Relaxed crystal structures

Ba(N3)2 (P21/m), relaxed in r2SCAN+rVV10:
{"group": "P2_1/m", "cell": {"a": 5.418, "b": 4.351, "c": 9.551, "beta": 99.29}, "sites": [["Ba", "2e", 0.1709, 0.25, 0.2169], ["N", "2e", 0.1382, 0.25, 0.9034], ["N", "2e", 0.3521, 0.25, 0.8933], ["N", "2e", 0.5646, 0.25, 0.886], ["N", "2e", 0.7062, 0.25, 0.3312], ["N", "2e", 0.7411, 0.25, 0.4557], ["N", "2e", 0.7757, 0.25, 0.5805]]}

Th3AsN3 (R-3), relaxed in r2SCAN+rVV10:
{"group": "R-3", "cell": {"a": 6.97, "c": 21.52}, "sites": [["Th", "18f", 0.0032, 0.352, 0.4012], ["As", "6c", 0, 0, 0.1666], ["N", "18f", 0.0077, 0.3227, 0.6242]]}

Th3AsN3 (R3m), relaxed in r2SCAN+rVV10:
{"group": "R3m", "cell": {"a": 3.986, "c": 29.581}, "sites": [["Th", "3a", 0, 0, 0], ["Th", "3a", 0, 0, 0.7658], ["Th", "3a", 0, 0, 0.1992], ["As", "3a", 0, 0, 0.6025], ["N", "3a", 0, 0, 0.3655], ["N", "3a", 0, 0, 0.1133], ["N", "3a", 0, 0, 0.8439]]}

Sr(N3)2 (P21/m), relaxed in r2SCAN+rVV10:
{"group": "P2_1/m", "cell": {"a": 5.268, "b": 4.012, "c": 9.369, "beta": 98.9}, "sites": [["Sr", "2e", 0.1739, 0.25, 0.2181], ["N", "2e", 0.1283, 0.25, 0.9027], ["N", "2e", 0.3469, 0.25, 0.8901], ["N", "2e", 0.5641, 0.25, 0.8802], ["N", "2e", 0.7145, 0.25, 0.3323], ["N", "2e", 0.7436, 0.25, 0.4587], ["N", "2e", 0.7717, 0.25, 0.5858]]}
